Relaxed point defects in Cd2Zn2TeSe3 (C2)

Each is one defect in a periodic cell, named by the atoms that it adds and removes. Nearby atoms may have rearranged, and its site needn't be the most stable one. Unless it was free, the lattice is the bulk crystal's, which may come from another functional.

Cd in place of one Se atom (Cd13Se17Te6Zn12, charge -1, atomic moments summing to 0.5 μB), relaxed in r2SCAN+rVV10:
48
Lattice="3.9178 -9.0015 5.3744 3.9178 9.0015 5.3744 -5.3582 0 10.7582" pbc="T T T"
Se 1.387 -4.429 3.849
Se 1.541 1.441 3.965
Cd -0.663 0.129 4.679
Te 3.842 4.805 5.36
Te 3.729 -1.623 5.558
Cd 1.823 3.019 6.086
Cd 1.484 -3.418 6.417
Se -0.201 -1.325 6.85
Zn 4.586 0.028 7.409
Zn 4.585 6.133 7.49
Zn 4.878 -5.857 7.658
Zn 0.107 -5.289 7.821
Se 2.595 1.358 7.992
Se 2.596 7.454 8.103
Cd 2.624 -5.045 8.428
Zn 0.583 0.116 8.662
Zn 0.61 6.141 8.724
Se 5.39 -1.29 9.307
Se -1.286 1.599 9.253
Cd 3.361 2.92 9.936
Cd 3.505 -3.048 9.967
Cd -3.293 0.038 10.074
Te 1.282 -6.939 10.468
Te 1.283 -1.359 10.701
Te 1.358 4.714 10.791
Cd -0.789 -3.046 11.435
Cd 5.878 0.115 11.519
Cd -0.677 2.928 11.48
Se -2.784 -1.459 12.232
Se 3.69 1.499 12.18
Se 3.83 -4.377 12.342
Se -2.59 4.595 12.272
Zn 1.944 -5.883 12.794
Zn 1.848 0.014 12.825
Zn 1.813 6.282 12.869
Se -0.134 7.628 13.336
Se -0.083 -4.629 13.43
Se -0.141 1.263 13.491
Zn -2.107 -5.903 14.012
Zn -2.044 6.257 13.997
Zn -2.056 -0.143 14.18
Se 2.314 4.649 14.637
Se 2.587 -1.441 14.668
Cd 0.426 2.946 15.434
Cd 0.598 -3.061 15.467
Te -1.343 -7.157 16.199
Cd 3.208 0.224 16.645
Se 1.101 1.556 17.581

Cd in place of one Te atom (Cd13Se18Te5Zn12, charge +4), relaxed in r2SCAN+rVV10:
48
Lattice="3.9178 -9.0015 5.3744 3.9178 9.0015 5.3744 -5.3582 0 10.7582" pbc="T T T"
Se 1.37 1.524 3.843
Se 1.358 -4.458 3.87
Cd -0.628 0.019 4.712
Cd 1.898 -5.942 5.932
Cd 1.887 -2.728 6.042
Cd 1.864 2.952 6.056
Se -0.172 -1.407 6.88
Se -0.099 4.53 6.866
Zn 4.542 6.297 7.219
Zn 4.569 0.127 7.492
Zn 4.796 -5.574 7.928
Se 2.593 -4.551 8.039
Se 2.542 1.324 7.992
Se 2.619 7.374 8.146
Zn 0.521 0.141 8.626
Zn 0.592 6.049 8.636
Zn 0.523 -5.857 8.795
Se 5.366 -1.438 9.21
Se -1.324 -4.407 9.277
Se -1.324 1.617 9.283
Cd 3.004 2.969 9.892
Cd -2.921 -0.281 9.972
Cd 3.4 -2.93 10.172
Te 1.239 -1.302 10.69
Te 1.257 -7.28 10.774
Te 1.208 4.768 10.793
Cd -0.75 -3.077 11.501
Cd -0.772 2.967 11.475
Cd 5.451 -0.399 11.559
Se 3.844 1.595 12.191
Se -2.735 -1.42 12.288
Zn 1.912 -5.887 12.845
Zn 1.737 -0.097 12.899
Zn 1.904 6.128 12.879
Se -0.03 1.417 13.434
Se -0.101 7.415 13.427
Se -0.05 -4.619 13.538
Zn -2.167 -5.632 13.552
Zn -2.03 0.187 14.013
Zn -2.009 6.07 14.049
Se 2.686 -1.446 14.625
Cd 0.675 -2.956 15.45
Cd 0.682 2.942 15.439
Te -1.348 -1.21 16.096
Te -1.407 4.646 16.129
Cd 3.148 -0.021 16.805
Se 1.176 -4.414 17.604
Se 1.144 1.503 17.642

Cd in place of one Te atom (Cd13Se18Te5Zn12, charge -2), relaxed in r2SCAN+rVV10:
48
Lattice="3.9178 -9.0015 5.3744 3.9178 9.0015 5.3744 -5.3582 0 10.7582" pbc="T T T"
Se 1.45 1.522 4.026
Cd -0.683 0.006 4.64
Te 3.907 -1.371 5.448
Te 3.886 4.791 5.362
Cd 3.518 -6.37 5.635
Cd 1.766 -3.087 6.083
Cd 1.87 3.054 6.155
Se -0.166 -1.397 6.863
Zn 4.522 0.115 7.515
Zn 4.414 6.299 7.462
Se 2.584 -4.79 7.918
Se 2.405 7.537 8.002
Se 2.51 1.414 8.119
Zn 0.498 -5.876 8.535
Zn 0.436 0.168 8.67
Zn 0.515 6.163 8.659
Se 5.176 -1.528 9.204
Se 5.035 4.721 9.163
Se -1.539 1.491 9.318
Cd 3.214 -3.175 9.925
Cd 3.275 2.973 10.135
Te 1.18 -7.229 10.723
Te 1.25 -1.294 10.713
Cd -3.988 0.415 10.748
Te 1.237 4.79 10.787
Cd 6.384 0.014 11.044
Cd -0.829 -3.008 11.413
Cd -0.76 2.95 11.371
Se 3.933 1.462 12.179
Se 3.729 -4.421 12.261
Se -2.802 -1.47 12.307
Se -2.564 4.717 12.292
Zn -3.706 2.555 12.556
Zn 1.981 0.126 12.826
Zn 1.867 -5.923 12.908
Zn 1.784 6.262 12.92
Se -0.168 -4.617 13.39
Se -0.098 1.362 13.419
Se -0.039 7.695 13.69
Zn -2.331 -5.771 14.03
Zn -2.002 6.316 14.031
Zn -2.071 0.013 14.106
Se 2.53 4.581 14.591
Se 2.539 -1.408 14.682
Cd 0.593 -3.115 15.415
Cd 0.542 2.99 15.411
Cd 3.089 -0.01 16.914
Se 1.038 1.595 17.629

Cd in place of one Te atom (Cd13Se18Te5Zn12, charge -4), relaxed in r2SCAN+rVV10:
48
Lattice="3.9178 -9.0015 5.3744 3.9178 9.0015 5.3744 -5.3582 0 10.7582" pbc="T T T"
Se 1.467 -4.238 3.691
Se 1.336 1.61 3.954
Cd -0.662 0.028 4.706
Te 3.861 -1.301 5.354
Te 3.9 4.847 5.389
Cd 2.692 -6.607 5.554
Cd 1.779 -3.1 6.053
Cd 1.966 2.988 6.12
Se -0.128 -1.396 6.91
Se -0.037 4.601 6.891
Zn 4.689 -6.256 7.124
Zn 4.612 0.09 7.459
Zn 4.549 6.38 7.523
Se 2.518 -4.603 8.114
Se 2.671 1.442 8.146
Se 2.444 7.471 8.126
Zn 0.491 -5.851 8.677
Zn 0.574 0.236 8.666
Zn 0.601 6.053 8.778
Se 5.157 -1.659 9.076
Se -1.408 1.536 9.233
Se -1.378 -4.355 9.316
Cd 3.107 -3.026 10.093
Cd -4.287 0.79 10.24
Cd 3.788 2.86 10.169
Te 1.204 -7.228 10.822
Te 1.199 -1.142 10.833
Te 1.448 4.58 10.774
Cd 6.392 -0.287 11.077
Cd -0.732 2.934 11.342
Cd -0.986 -2.793 11.455
Se -2.938 -1.153 12.065
Se -2.711 4.477 12.228
Se 3.733 1.451 12.477
Zn 1.994 -5.817 12.901
Zn 1.822 6.165 12.856
Zn 1.819 0.163 13.065
Se 0.002 -4.441 13.297
Se -0.222 1.435 13.487
Se -0.067 7.497 13.558
Zn -2.049 6.123 13.898
Zn -2.217 0.097 14.008
Zn -1.446 -6.307 14.054
Se 2.576 -1.518 14.736
Cd 0.546 3.039 15.447
Cd 0.558 -3.097 15.492
Cd 3.104 -0.054 16.896
Se 1.107 1.57 17.555

Cd in place of one Te atom (Cd13Se18Te5Zn12, charge +1, atomic moments summing to 0.5 μB), relaxed in r2SCAN+rVV10:
48
Lattice="3.9178 -9.0015 5.3744 3.9178 9.0015 5.3744 -5.3582 0 10.7582" pbc="T T T"
Se 1.33 -4.426 3.886
Se 1.405 1.546 3.971
Cd -0.63 -0.012 4.683
Cd 3.92 -7.077 5.379
Te 3.918 4.713 5.378
Cd 1.863 -2.998 6.083
Cd 1.864 2.997 6.146
Se -0.127 -1.424 6.878
Zn 4.524 0.129 7.472
Zn 4.558 6.127 7.469
Zn 4.761 -5.898 7.603
Se 2.634 -4.686 7.972
Se 2.589 7.482 7.996
Se 2.544 1.392 8.116
Zn 0.587 6.167 8.607
Zn 0.59 -5.859 8.655
Zn 0.541 0.101 8.673
Se 5.267 -1.444 9.21
Se -1.307 -4.417 9.264
Se -1.348 1.607 9.281
Cd 3.286 -3.078 9.992
Cd -3.188 -0.056 10.106
Cd 3.249 3.011 10.061
Te 1.226 -1.338 10.749
Te 1.245 4.803 10.743
Te 1.242 -7.265 10.753
Cd 5.7 -0.025 11.352
Cd -0.831 -3.069 11.518
Cd -0.766 3.029 11.451
Se 3.781 -4.412 12.245
Se 3.827 1.595 12.231
Se -2.812 -1.421 12.292
Zn 1.887 -5.857 12.849
Zn 1.93 0.101 12.819
Zn 1.902 6.15 12.887
Se -0.073 1.391 13.382
Se -0.168 -4.693 13.539
Se -0.1 7.474 13.483
Zn -2.283 -5.914 13.85
Zn -2.065 0.152 14.04
Zn -2.073 6.143 14.05
Se 2.602 -1.425 14.613
Cd 0.623 -3 15.434
Cd 0.603 2.994 15.353
Te -1.442 -1.279 16.124
Cd 3.114 -0.014 16.803
Se 1.06 1.518 17.519
Se 1.173 -4.395 17.632

Cd in place of one Te atom (Cd13Se18Te5Zn12, charge +3, atomic moments summing to 0.5 μB), relaxed in r2SCAN+rVV10:
48
Lattice="3.9178 -9.0015 5.3744 3.9178 9.0015 5.3744 -5.3582 0 10.7582" pbc="T T T"
Se 1.334 -4.457 3.945
Se 1.37 1.532 3.863
Cd -0.653 0.011 4.702
Cd 2.465 -6.336 5.781
Cd 1.841 -2.808 6.056
Cd 1.854 2.967 6.082
Se -0.178 -1.385 6.892
Zn 4.573 6.152 7.385
Zn 4.539 0.147 7.501
Zn 4.744 -5.621 7.877
Se 2.543 -4.592 7.977
Se 2.534 1.377 8.053
Se 2.619 7.393 8.099
Zn 0.57 6.116 8.614
Zn 0.503 -5.859 8.707
Zn 0.527 0.145 8.661
Se 5.311 -1.437 9.214
Se -1.332 -4.396 9.28
Se -1.353 1.615 9.291
Cd -2.977 -0.271 9.987
Cd 3.101 2.996 9.993
Cd 3.335 -2.981 10.1
Te 1.238 -7.249 10.748
Te 1.231 -1.307 10.721
Te 1.203 4.784 10.758
Cd -0.783 -3.063 11.517
Cd 5.68 -0.226 11.472
Cd -0.78 2.991 11.481
Se 3.795 -4.445 12.236
Se 3.854 1.61 12.192
Se -2.785 -1.431 12.296
Zn 1.898 -5.876 12.845
Zn 1.885 0.049 12.833
Zn 1.895 6.129 12.868
Se -0.029 1.417 13.429
Se -0.131 7.407 13.432
Se -0.085 -4.624 13.546
Zn -2.188 -5.698 13.69
Zn -2.031 0.175 14.005
Zn -2.074 6.081 14.048
Se 2.644 -1.41 14.61
Cd 0.639 -2.925 15.436
Cd 0.65 2.97 15.436
Te -1.406 -1.209 16.119
Te -1.428 4.672 16.136
Cd 3.139 -0.009 16.805
Se 1.136 -4.413 17.593
Se 1.119 1.521 17.642

Cd in place of one Te atom (Cd13Se18Te5Zn12, charge -1, atomic moments summing to 0.5 μB), relaxed in r2SCAN+rVV10:
48
Lattice="3.9178 -9.0015 5.3744 3.9178 9.0015 5.3744 -5.3582 0 10.7582" pbc="T T T"
Se 1.394 1.521 4.015
Cd -0.713 -0.006 4.634
Te 3.905 -1.365 5.451
Cd 3.442 -6.765 5.663
Cd 1.763 -3.064 6.095
Cd 1.876 3.032 6.14
Se -0.164 -1.385 6.866
Zn 4.56 0.124 7.504
Zn 4.485 6.196 7.462
Se 2.614 -4.872 7.81
Se 2.472 7.457 8.007
Se 2.563 1.424 8.115
Zn 0.501 -5.85 8.544
Zn 0.503 6.155 8.62
Zn 0.544 0.131 8.661
Se -1.378 -4.389 9.233
Se 5.207 -1.47 9.249
Se -1.322 1.619 9.235
Se 5.171 4.64 9.193
Cd 3.263 -3.209 9.809
Cd 3.236 3.055 10.094
Cd -3.485 0.633 10.594
Te 1.174 -7.231 10.706
Te 1.263 -1.372 10.693
Te 1.242 4.897 10.811
Cd 5.77 0.092 11.345
Cd -0.718 3.044 11.398
Cd -0.873 -3.006 11.458
Se 3.758 -4.389 12.187
Se 3.628 1.554 12.239
Se -2.853 -1.423 12.262
Se -2.638 4.697 12.313
Zn -3.684 2.505 12.556
Zn 1.889 -5.853 12.826
Zn 1.798 0.068 12.844
Zn 1.783 6.33 12.996
Se -0.15 -4.62 13.432
Se -0.205 1.367 13.412
Se -0.073 7.76 13.764
Zn -2.209 -5.899 14.036
Zn -2.14 0.003 14.126
Zn -2.011 6.31 14.082
Se 2.545 -1.406 14.674
Cd 0.61 -3.083 15.43
Cd 0.578 2.968 15.375
Te -1.448 4.751 16.114
Cd 3.103 -0.02 16.913
Se 1.065 1.579 17.592

Cd in place of one Te atom (Cd13Se18Te5Zn12, charge -3, atomic moments summing to 0.5 μB), relaxed in r2SCAN+rVV10:
48
Lattice="3.9178 -9.0015 5.3744 3.9178 9.0015 5.3744 -5.3582 0 10.7582" pbc="T T T"
Se 1.395 -4.412 3.856
Se 1.336 1.56 4.002
Cd -0.679 -0.015 4.703
Cd 2.955 -6.459 5.438
Te 3.868 -1.342 5.384
Te 3.93 4.794 5.399
Cd 1.764 -3.08 6.106
Cd 1.95 2.99 6.127
Se -0.142 -1.396 6.919
Zn 4.948 -6.365 7.137
Zn 4.621 0.072 7.476
Zn 4.573 6.201 7.564
Se 2.588 -4.692 8.042
Se 2.662 1.42 8.128
Se 2.507 7.444 8.07
Zn 0.525 -5.845 8.646
Zn 0.59 0.211 8.662
Zn 0.557 6.123 8.67
Se -1.322 1.599 9.203
Se -1.363 -4.375 9.283
Se 5.254 -1.472 9.255
Cd 3.215 -3.027 9.967
Cd 3.399 3.01 10.151
Cd -3.945 0.903 10.383
Te 1.193 -7.255 10.777
Te 1.197 -1.248 10.769
Te 1.256 4.75 10.8
Cd 5.938 0.12 11.386
Cd -0.839 2.983 11.381
Cd -0.984 -2.881 11.474
Se -2.963 -1.268 12.142
Se 3.873 -4.378 12.197
Se -2.727 4.609 12.319
Se 3.627 1.542 12.37
Zn 2.001 -5.801 12.842
Zn 1.762 0.13 12.941
Zn 1.802 6.229 12.927
Se -0.044 -4.537 13.33
Se -0.259 1.399 13.44
Se -0.049 7.597 13.646
Zn -1.259 -6.676 13.875
Zn -2.231 0.051 14.049
Zn -2.017 6.232 14.008
Se 2.537 -1.484 14.653
Cd 0.563 3.011 15.368
Cd 0.567 -3.126 15.469
Cd 3.12 -0.129 16.86
Se 1.102 1.515 17.47

Zn in place of one Se atom (Cd12Se17Te6Zn13, charge +2), relaxed in r2SCAN+rVV10:
48
Lattice="3.9178 -9.0015 5.3744 3.9178 9.0015 5.3744 -5.3582 0 10.7582" pbc="T T T"
Zn 1.063 0.952 2.879
Cd -0.675 -0.106 4.734
Te 3.882 -1.305 5.419
Cd 1.799 -3.048 6.063
Cd 1.939 3.32 6.566
Se -0.133 -1.456 6.9
Zn 4.459 -5.55 7.124
Zn 4.626 0.167 7.451
Zn 4.566 6.051 7.47
Se 2.545 -4.576 8.097
Se 2.583 1.355 8.079
Se 2.589 7.378 8.057
Zn 0.553 -5.91 8.637
Zn 0.556 0.112 8.649
Zn 0.513 6.183 8.68
Se 5.273 -1.38 9.242
Se -1.306 1.586 9.227
Se 5.252 4.534 9.257
Cd 3.297 -2.933 10.023
Cd -3.239 -0.029 9.978
Cd 3.278 2.944 10.09
Te 1.317 -7.254 10.736
Te 1.243 4.727 10.721
Te 1.207 -1.265 10.759
Cd -0.781 -3.084 11.409
Cd -0.788 2.981 11.398
Cd 5.739 -0.037 11.474
Se -2.833 -1.476 12.196
Se 3.695 -4.322 12.259
Se 3.79 1.546 12.26
Se -2.751 4.579 12.258
Zn 1.877 -5.861 12.872
Zn 1.889 0.119 12.858
Zn 1.883 6.083 12.852
Se -0.127 1.421 13.419
Se -0.104 7.377 13.434
Se -0.121 -4.598 13.462
Zn -1.822 -0.166 13.934
Zn -2.136 -5.855 13.976
Zn -2.149 6.184 14.027
Se 2.587 4.531 14.612
Se 2.577 -1.378 14.665
Cd 0.631 -3.001 15.427
Cd 0.63 2.942 15.439
Te -1.433 -7.332 16.107
Te -1.434 4.701 16.064
Cd 3.181 0.003 16.843
Se 1.163 1.559 17.611

Zn in place of one Se atom (Cd12Se17Te6Zn13, charge -2), relaxed in r2SCAN+rVV10:
48
Lattice="3.9178 -9.0015 5.3744 3.9178 9.0015 5.3744 -5.3582 0 10.7582" pbc="T T T"
Se 1.586 1.377 4.027
Se 1.446 -4.323 4.05
Cd -0.669 0.114 4.627
Te 3.839 4.785 5.417
Te 3.794 -1.541 5.525
Cd 1.752 3.036 6.116
Se -0.241 -1.278 6.858
Cd 1.622 -3.214 7.014
Zn 4.616 0.111 7.38
Zn 4.613 6.086 7.577
Zn 4.823 -5.911 7.809
Zn 0.329 -5.602 8.018
Se 2.582 1.393 8.028
Se 2.58 7.424 8.075
Zn 2.658 -5.246 8.27
Zn 0.546 6.095 8.575
Zn 0.551 0.141 8.705
Se -1.311 1.653 9.236
Se 5.411 -1.243 9.273
Cd 3.372 -2.984 9.352
Cd -3.299 0.041 10.046
Cd 3.405 2.999 9.953
Te 1.233 -7.012 10.499
Te 1.266 -1.37 10.712
Te 1.313 4.736 10.702
Cd -0.819 -3.066 11.38
Cd 5.88 0.118 11.51
Cd -0.706 2.975 11.466
Se 3.726 -4.282 12.08
Se 3.635 1.42 12.104
Se -2.793 -1.467 12.216
Se -2.658 4.556 12.321
Zn 1.945 -5.83 12.753
Zn 1.804 -0.014 12.843
Zn 1.837 6.225 12.814
Se -0.091 -4.6 13.425
Se -0.127 7.532 13.375
Se -0.13 1.329 13.471
Zn -2.081 6.215 14.034
Zn -2.13 -5.833 14.082
Zn -1.983 -0.142 14.135
Se 2.402 4.588 14.555
Se 2.591 -1.446 14.686
Cd 0.466 2.997 15.426
Cd 0.608 -3.068 15.493
Te -1.32 -7.16 16.219
Cd 3.192 0.175 16.737
Se 1.125 1.639 17.602

Zn in place of one Se atom (Cd12Se17Te6Zn13, charge -4), relaxed in r2SCAN+rVV10:
48
Lattice="3.9178 -9.0015 5.3744 3.9178 9.0015 5.3744 -5.3582 0 10.7582" pbc="T T T"
Se 1.439 1.498 3.914
Se 1.446 -4.315 3.958
Cd -0.719 0.101 4.585
Te 3.771 4.727 5.383
Cd 1.713 2.959 6.132
Cd 1.936 -2.905 6.621
Se -0.245 -1.25 6.833
Zn 2.4 -5.274 7.363
Zn 4.611 0.116 7.492
Zn 4.595 6.066 7.499
Zn 4.661 -5.542 7.82
Se 2.579 7.43 8.001
Se 2.596 1.423 8.109
Zn 0.577 6.078 8.554
Zn 0.538 -5.619 8.657
Zn 0.58 0.102 8.712
Cd 3.123 -3.595 9.208
Se 5.208 -1.439 9.261
Se -1.277 1.61 9.273
Cd -3.336 0.001 9.964
Cd 3.528 2.941 10.138
Te 1.33 -1.469 10.65
Te 1.424 4.742 10.68
Te 1.11 -7.242 10.759
Cd -0.811 -3.005 11.425
Cd 5.784 0.067 11.368
Cd -0.616 3.017 11.408
Se 3.702 -4.351 12.113
Se -2.816 -1.445 12.198
Se -2.597 4.561 12.221
Se 3.684 1.421 12.296
Zn 1.828 -0.052 12.739
Zn 1.948 -5.873 12.837
Zn 1.936 6.138 12.843
Se -0.097 -4.607 13.435
Se -0.094 1.368 13.386
Se -0.114 7.352 13.399
Zn -2.081 0.074 13.977
Zn -2.166 6.189 14.019
Zn -2.118 -5.859 14.109
Se 2.594 -1.491 14.627
Se 2.374 4.568 14.681
Cd 0.426 2.933 15.45
Cd 0.597 -3.056 15.468
Te -1.389 -1.229 16.096
Te -1.33 -7.233 16.198
Cd 3.061 -0.032 16.827
Se 1.109 1.62 17.654

Zn in place of one Se atom (Cd12Se17Te6Zn13, charge -1, atomic moments summing to 0.5 μB), relaxed in r2SCAN+rVV10:
48
Lattice="3.9178 -9.0015 5.3744 3.9178 9.0015 5.3744 -5.3582 0 10.7582" pbc="T T T"
Se 1.385 -4.4 3.911
Se 1.549 1.467 3.986
Cd -0.624 0.107 4.668
Te 3.871 4.8 5.362
Te 3.994 -7.132 5.483
Te 3.72 -1.607 5.564
Cd 1.842 3.028 6.123
Cd 1.517 -3.482 6.552
Se -0.178 -1.363 6.839
Zn 4.599 0.041 7.406
Zn 4.589 6.128 7.505
Zn 4.775 -5.799 7.761
Zn 0.23 -5.455 8.026
Se 2.596 1.356 8.016
Se 2.594 7.457 8.093
Zn 2.605 -5.088 8.392
Zn 0.575 0.093 8.664
Zn 0.593 6.155 8.691
Se -1.297 1.602 9.221
Se 5.382 -1.309 9.294
Cd 3.522 -3.164 9.793
Cd 3.323 2.968 9.944
Cd -3.319 0.072 10.083
Te 1.333 -6.907 10.414
Te 1.322 -1.41 10.666
Te 1.294 4.732 10.775
Cd -0.797 -3.041 11.413
Cd 5.857 0.108 11.501
Cd -0.735 2.93 11.471
Se 3.673 1.499 12.148
Se -2.787 -1.451 12.227
Se 3.826 -4.346 12.28
Se -2.649 4.587 12.301
Zn 1.951 -5.841 12.775
Zn 1.842 -0.001 12.79
Zn 1.81 6.278 12.848
Se -0.123 7.649 13.333
Se -0.082 -4.611 13.427
Se -0.141 1.262 13.467
Zn -2.108 -5.877 14.044
Zn -2.03 6.264 13.993
Zn -2.058 -0.131 14.175
Se 2.34 4.638 14.605
Se 2.585 -1.418 14.667
Cd 0.45 2.945 15.414
Cd 0.596 -3.044 15.478
Cd 3.224 0.259 16.633
Se 1.118 1.582 17.591

Zn in place of one Te atom (Cd12Se18Te5Zn13, charge -2), loosely relaxed in r2SCAN+rVV10:
48
Lattice="3.9178 -9.0015 5.3744 3.9178 9.0015 5.3744 -5.3582 0 10.7582" pbc="T T T"
Se 1.44 1.565 3.964
Cd -0.64 0.006 4.638
Zn 3.756 -6.681 5.393
Te 3.912 -1.321 5.412
Te 3.9 4.795 5.373
Cd 1.839 -3.085 6.114
Cd 1.878 3.032 6.136
Se -0.133 -1.405 6.863
Zn 5.039 -6.129 7.262
Zn 4.523 0.126 7.504
Zn 4.453 6.276 7.498
Se 2.675 -4.763 7.963
Se 2.447 7.553 7.974
Se 2.491 1.404 8.125
Zn 0.591 -5.893 8.548
Zn 0.567 6.155 8.649
Zn 0.396 0.169 8.687
Se -1.324 -4.437 9.204
Se 5.181 -1.537 9.18
Se 5.076 4.712 9.217
Se -1.598 1.471 9.351
Cd 3.202 -3.145 9.974
Cd 3.298 2.965 10.126
Te 1.215 -7.24 10.746
Te 1.244 -1.266 10.738
Cd -3.991 0.191 10.683
Te 1.24 4.76 10.776
Cd 6.359 0.034 10.989
Cd -0.782 -3.06 11.434
Cd -0.803 2.951 11.375
Se 4.008 1.465 12.165
Se 3.742 -4.438 12.279
Se -2.754 -1.499 12.335
Se -2.609 4.682 12.265
Zn 2.023 0.159 12.831
Zn 1.854 -5.917 12.939
Zn 1.828 6.226 12.893
Se -0.194 -4.653 13.444
Se -0.063 1.387 13.401
Se -0.038 7.617 13.624
Zn -2.017 6.262 13.999
Zn -2.372 -5.873 14.126
Zn -2.059 0.084 14.072
Se 2.579 -1.405 14.663
Cd 0.603 -3.076 15.403
Cd 0.567 3.007 15.398
Cd 3.087 0.004 16.902
Se 1.035 1.6 17.603

Zn in place of one Te atom (Cd12Se18Te5Zn13, charge -4), relaxed in r2SCAN+rVV10:
48
Lattice="3.9178 -9.0015 5.3744 3.9178 9.0015 5.3744 -5.3582 0 10.7582" pbc="T T T"
Se 1.472 -4.24 3.714
Se 1.298 1.665 3.991
Cd -0.665 0.019 4.701
Te 3.834 -1.267 5.338
Te 3.88 4.84 5.39
Zn 3.478 -6.891 5.466
Cd 1.759 -3.08 6.039
Cd 1.972 2.973 6.209
Se -0.137 -1.371 6.924
Se -0.064 4.59 6.908
Zn 4.357 -5.996 7.396
Zn 4.558 0.103 7.452
Zn 4.54 6.342 7.528
Se 2.443 7.444 8.132
Se 2.439 -4.496 8.183
Se 2.714 1.498 8.261
Zn 0.459 -5.848 8.702
Zn 0.588 0.283 8.675
Zn 0.574 6.024 8.842
Se 5.212 -1.576 9.14
Se -1.402 -4.333 9.313
Se -1.439 1.542 9.269
Cd -4.218 0.388 9.885
Cd 4.827 2.241 10.069
Cd 3.186 -2.951 10.151
Te 1.55 4.497 10.698
Te 1.195 -7.241 10.824
Te 1.182 -1.138 10.821
Cd 6.257 -0.086 11.267
Cd -0.726 3.051 11.332
Cd -0.994 -2.79 11.458
Se -2.957 -1.168 12.084
Se -2.827 4.45 12.236
Se 3.696 1.509 12.487
Zn 1.857 6.074 12.738
Zn 1.964 -5.842 12.907
Zn 1.805 0.188 13.025
Se -0.034 -4.466 13.281
Se -0.246 1.46 13.448
Se -0.109 7.368 13.384
Zn -2.121 6.065 13.892
Zn -1.751 -6.083 14.044
Zn -2.257 0.163 13.991
Se 2.515 -1.541 14.688
Cd 0.529 3.049 15.407
Cd 0.494 -3.115 15.483
Cd 3.062 -0.051 16.8
Se 1.092 1.575 17.517

Zn in place of one Te atom (Cd12Se18Te5Zn13, charge -1, atomic moments summing to 0.5 μB), relaxed in r2SCAN+rVV10:
48
Lattice="3.9178 -9.0015 5.3744 3.9178 9.0015 5.3744 -5.3582 0 10.7582" pbc="T T T"
Zn 1.202 2.781 1.892
Se 1.436 1.532 3.98
Cd -0.654 -0.018 4.637
Zn 3.704 -6.78 5.408
Te 3.909 -1.363 5.406
Cd 1.824 -3.108 6.104
Cd 1.869 3.024 6.145
Se -0.121 -1.414 6.868
Zn 4.457 6.251 7.448
Zn 4.509 0.107 7.475
Se 2.721 -4.879 7.857
Se 2.484 7.591 7.903
Se 2.514 1.401 8.129
Zn 0.597 -5.906 8.565
Zn 0.575 6.214 8.586
Zn 0.482 0.114 8.697
Se -1.304 -4.421 9.216
Se 5.204 -1.5 9.196
Se 5.073 4.682 9.205
Se -1.434 1.55 9.318
Cd 3.262 -3.207 9.884
Cd 3.2 3.025 10.117
Te 1.214 -7.256 10.749
Te 1.255 -1.384 10.724
Cd -3.606 0.485 10.682
Te 1.234 4.896 10.785
Cd 6.001 0.213 11.064
Cd -0.725 3.024 11.399
Cd -0.82 -3.103 11.502
Se 3.747 -4.416 12.246
Se 3.822 1.516 12.192
Se -2.794 -1.466 12.294
Se -2.623 4.663 12.299
Zn 1.933 0.075 12.825
Zn 1.853 -5.878 12.903
Zn 1.82 6.296 12.971
Se -0.095 1.369 13.39
Se -0.227 -4.72 13.514
Se -0.054 7.702 13.738
Zn -2.006 6.279 14.047
Zn -2.454 -5.957 14.102
Zn -2.07 0.054 14.079
Se 2.572 -1.414 14.675
Cd 0.624 -3.101 15.419
Cd 0.598 2.996 15.367
Te -1.447 4.753 16.119
Cd 3.106 -0.025 16.923
Se 1.029 1.561 17.576

Zn in place of one Te atom (Cd12Se18Te5Zn13, charge -3, atomic moments summing to 0.5 μB), relaxed in r2SCAN+rVV10:
48
Lattice="3.9178 -9.0015 5.3744 3.9178 9.0015 5.3744 -5.3582 0 10.7582" pbc="T T T"
Se 1.543 -4.238 3.703
Se 1.32 1.626 4.03
Cd -0.65 0.003 4.733
Te 3.85 -1.288 5.346
Zn 3.464 -7.088 5.44
Te 3.883 4.804 5.374
Cd 1.755 -3.066 6.044
Cd 1.961 2.981 6.229
Se -0.133 -1.377 6.948
Zn 4.389 -6.155 7.392
Zn 4.559 0.083 7.454
Zn 4.565 6.309 7.454
Se 2.483 -4.58 8.102
Se 2.483 7.415 8.152
Se 2.721 1.492 8.259
Zn 0.464 -5.837 8.71
Zn 0.634 0.23 8.699
Zn 0.564 6.017 8.821
Se -1.321 1.638 9.245
Se -1.397 -4.325 9.311
Se 5.27 -1.437 9.265
Cd -3.864 0.639 9.767
Cd 3.26 -2.979 10.033
Cd 4.8 2.31 9.982
Te 1.544 4.546 10.709
Te 1.193 -7.257 10.804
Te 1.189 -1.245 10.799
Cd -0.723 3.115 11.4
Cd -1.041 -2.813 11.486
Cd 5.78 0.117 11.626
Se -2.993 -1.128 12.044
Se 3.854 -4.38 12.237
Se 3.552 1.606 12.435
Zn 1.965 -5.796 12.849
Zn 1.822 6.115 12.767
Zn 1.765 0.107 12.979
Se -0.075 -4.514 13.317
Se -0.249 1.425 13.43
Se -0.123 7.424 13.46
Zn -2.155 6.116 13.942
Zn -1.759 -6.194 14.002
Zn -2.253 0.13 13.995
Se 2.519 -1.544 14.669
Cd 0.544 3.032 15.368
Cd 0.511 -3.132 15.491
Cd 3.069 -0.082 16.8
Se 1.086 1.548 17.481
Se 1.048 -4.542 17.654
